Relaxed structures from a DFT study of the recoil ejection of Se from the surface of a monolayer of WSe2

They can include metastable forms, forms that only their symmetry keeps from distorting, and reference structures, such as a clean host or a free molecule. Many lattices were held, and may come from another functional. Learned potentials proposed many of the starting structures, and made any amorphous part.

A slab (32 Se and 16 W atoms), relaxed in r2SCAN:
48
Lattice="13.1999 0 0 -6.5999 11.4314 0 0 0 17.3" pbc="T T F"
Se 1.651 0.953 2.005
Se 4.951 0.954 2.007
Se 8.251 0.953 2.008
Se 11.549 0.952 2.007
Se 0 3.811 2.007
Se 3.3 3.811 2.007
Se 6.601 3.811 2.008
Se 9.9 3.81 2.008
Se -1.649 6.669 2.008
Se 1.65 6.669 2.008
Se 4.951 6.669 2.008
Se 8.251 6.669 2.008
Se -3.298 9.527 2.008
Se 0.001 9.526 2.008
Se 3.3 9.525 2.008
Se 6.6 9.525 2.007
W 0.001 1.905 3.667
W 3.3 1.905 3.667
W 6.601 1.906 3.668
W 9.901 1.905 3.668
W -1.65 4.764 3.668
W 1.65 4.763 3.668
W 4.951 4.763 3.668
W 8.251 4.764 3.669
W -3.299 7.622 3.668
W 0.001 7.622 3.668
W 3.301 7.62 3.669
W 6.601 7.621 3.669
W -4.949 10.479 3.667
W -1.649 10.48 3.668
W 1.651 10.479 3.669
W 4.951 10.478 3.668
Se 1.651 0.953 5.327
Se 4.95 0.954 5.328
Se 8.251 0.953 5.329
Se 11.551 0.952 5.328
Se 0 3.81 5.329
Se 3.3 3.809 5.328
Se 6.601 3.811 5.33
Se 9.901 3.81 5.329
Se -1.649 6.67 5.329
Se 1.65 6.668 5.329
Se 4.951 6.668 5.329
Se 8.251 6.67 5.329
Se -3.299 9.528 5.329
Se 0.001 9.527 5.329
Se 3.301 9.526 5.329
Se 6.602 9.526 5.328
